Relaxed structures: Fm-3m KH(100) on I4mm Pb2ZrTiO6(110) [perovskite (100)]

2 cells of KH(100) on 1 of Pb2ZrTiO6(110), with [010] along [1-11]; the film is strained by +4.2% and +1.1% in the plane and −0.5% along its normal. The learned potential PET-MAD placed the film on the substrate, for up to three pairs of terminations. DFT then relaxed up to 6 Å on each side of the interface, with the rest of the substrate held and the rest of the film rigid, and the same atoms of each slab alone.

The interface (14 H, 14 K, 30 O, 10 Pb, 5 Ti and 5 Zr atoms), relaxed in r2SCAN+rVV10:
78
Lattice="5.7721 0 0 -0.1768 5.7694 0 0 0 50.4" pbc="T T F"
Pb 1.294 1.429 6.846
O 4.803 1.557 6.819
O 1.717 3.702 6.948
Pb 4.093 3.868 6.92
O -0.027 5.159 8.712
O 2.817 5.53 8.735
Zr 4.496 1.132 8.813
Ti 1.471 4.09 8.771
O 0.627 2.264 8.914
O 3.432 2.859 8.87
O 1.743 3.917 10.781
O 4.72 1.108 10.902
Pb 1.432 1.331 10.929
Pb 4.185 4.1 10.874
Ti 4.495 1.239 12.86
O 0.276 2.449 12.86
O 3.178 2.515 12.86
Zr 1.508 4.136 12.86
O 3.156 5.418 12.86
O 0.105 5.496 12.86
O 4.691 1.049 14.81
Pb 1.448 1.395 14.869
O 1.716 3.934 14.928
Pb 4.246 4.279 14.869
Zr 4.482 1.251 16.878
O 0.358 2.534 16.878
O 3.08 2.611 16.878
Ti 1.52 4.124 16.878
O 3.074 5.334 16.878
O 0.204 5.4 16.878
O 1.716 3.934 18.828
O 4.691 1.049 18.946
Pb 1.448 1.395 18.887
Pb 4.246 4.279 18.887
Ti 4.493 1.245 20.884
O 0.281 2.441 20.893
O 3.188 2.512 20.884
Zr 1.505 4.139 20.886
O 3.155 5.419 20.89
O 0.1 5.484 20.899
O 4.681 1.048 22.845
Pb 4.241 4.294 22.925
Pb 1.45 1.417 22.95
O 1.735 3.914 22.955
Zr 4.479 1.258 24.879
O 0.298 2.599 24.904
Ti 1.507 4.146 24.871
O 0.198 5.41 24.929
O 3.006 5.389 24.911
O 3.075 2.607 24.978
K 1.653 1.197 26.827
H 1.584 4.058 26.826
K 4.454 4.079 26.821
H 4.598 1.141 26.984
H 1.661 1.181 29.641
K 1.568 4.065 29.614
H 4.454 4.061 29.639
K 4.544 1.177 29.661
K 1.664 1.181 32.416
H 4.55 1.181 32.416
H 1.576 4.066 32.416
K 4.462 4.066 32.416
H 1.664 1.181 35.215
K 4.55 1.181 35.215
K 1.576 4.066 35.215
H 4.462 4.066 35.215
K 1.664 1.181 38.013
H 4.55 1.181 38.013
H 1.576 4.066 38.013
K 4.462 4.066 38.013
H 1.662 1.183 40.814
K 4.559 1.189 40.806
K 1.585 4.074 40.806
H 4.46 4.067 40.814
K 1.662 1.18 43.602
H 4.542 1.175 43.563
H 1.568 4.059 43.563
K 4.46 4.064 43.602

The strained slab of Fm-3m KH(100) alone (14 H and 14 K atoms), relaxed in r2SCAN+rVV10:
28
Lattice="5.7721 0 0 -0.1768 5.7694 0 0 0 30.24" pbc="T T F"
K 1.669 1.162 6.742
K 4.464 4.044 6.738
H 4.544 1.15 6.778
H 1.566 4.039 6.774
H 1.654 1.164 9.527
K 4.558 1.165 9.534
K 1.578 4.048 9.533
H 4.462 4.045 9.527
K 1.67 1.184 12.316
H 4.556 1.184 12.316
H 1.581 4.068 12.316
K 4.467 4.068 12.316
H 1.67 1.184 15.115
K 4.556 1.184 15.115
K 1.581 4.068 15.115
H 4.467 4.068 15.115
K 1.67 1.184 17.913
H 4.556 1.184 17.913
H 1.581 4.068 17.913
K 4.467 4.068 17.913
H 1.668 1.185 20.714
K 4.565 1.191 20.706
K 1.591 4.076 20.706
H 4.465 4.07 20.714
K 1.668 1.182 23.503
H 4.548 1.177 23.463
H 1.573 4.062 23.463
K 4.465 4.067 23.503

The interface (14 H, 14 K, 30 O, 10 Pb, 5 Ti and 5 Zr atoms), relaxed in r2SCAN+rVV10:
78
Lattice="5.7721 0 0 -0.1768 5.7694 0 0 0 50.4" pbc="T T F"
O 0.216 2.483 6.525
O 3.113 5.479 6.533
O 3.178 2.519 6.612
Zr 1.514 4.131 6.608
O 0.097 5.491 6.59
Ti 4.5 1.241 6.709
Pb 1.519 1.359 8.401
Pb 4.305 4.229 8.377
O 4.66 1.079 8.504
O 1.671 3.965 8.556
O 3.076 2.591 10.537
Zr 4.483 1.246 10.585
O 0.354 2.541 10.574
Ti 1.515 4.126 10.576
O 3.079 5.32 10.57
O 0.221 5.396 10.56
O 1.716 3.934 12.501
O 4.691 1.049 12.619
Pb 1.448 1.395 12.56
Pb 4.246 4.279 12.56
Ti 4.495 1.239 14.569
O 0.276 2.449 14.569
O 3.178 2.515 14.569
Zr 1.508 4.136 14.569
O 3.156 5.418 14.569
O 0.105 5.496 14.569
O 4.691 1.049 16.52
Pb 1.448 1.395 16.579
O 1.716 3.934 16.637
Pb 4.246 4.279 16.579
Zr 4.482 1.251 18.588
O 0.358 2.534 18.588
O 3.08 2.611 18.588
Ti 1.52 4.124 18.588
O 3.074 5.334 18.588
O 0.204 5.4 18.588
Pb 1.504 1.43 20.538
O 1.694 3.911 20.536
Pb 4.349 4.339 20.591
O 4.661 1.014 20.656
O 0.391 2.322 22.48
Ti 4.532 1.294 22.625
Zr 1.591 4.125 22.627
O -0.035 5.282 22.568
O 3.294 2.639 22.666
O 3.057 5.544 22.674
O 4.891 1.053 24.538
Pb 4.56 4.461 24.458
Pb 1.409 1.505 24.614
O 1.258 3.775 24.655
H 1.367 1.647 27.093
K 4.306 1.673 27.054
K 1.441 4.515 27.15
H 4.318 4.593 27.205
K 1.43 1.63 29.918
H 4.312 1.645 29.889
H 1.375 4.511 29.925
K 4.262 4.529 29.932
H 1.438 1.634 32.7
K 4.324 1.634 32.7
K 1.35 4.519 32.7
H 4.236 4.519 32.7
K 1.438 1.634 35.499
H 4.324 1.634 35.499
H 1.35 4.519 35.499
K 4.236 4.519 35.499
H 1.438 1.634 38.297
K 4.324 1.634 38.297
K 1.35 4.519 38.297
H 4.236 4.519 38.297
K 1.448 1.642 41.09
H 4.322 1.635 41.098
H 1.348 4.52 41.098
K 4.245 4.526 41.09
H 1.43 1.628 43.847
H 4.228 4.512 43.847
K 4.322 1.633 43.886
K 1.348 4.517 43.886
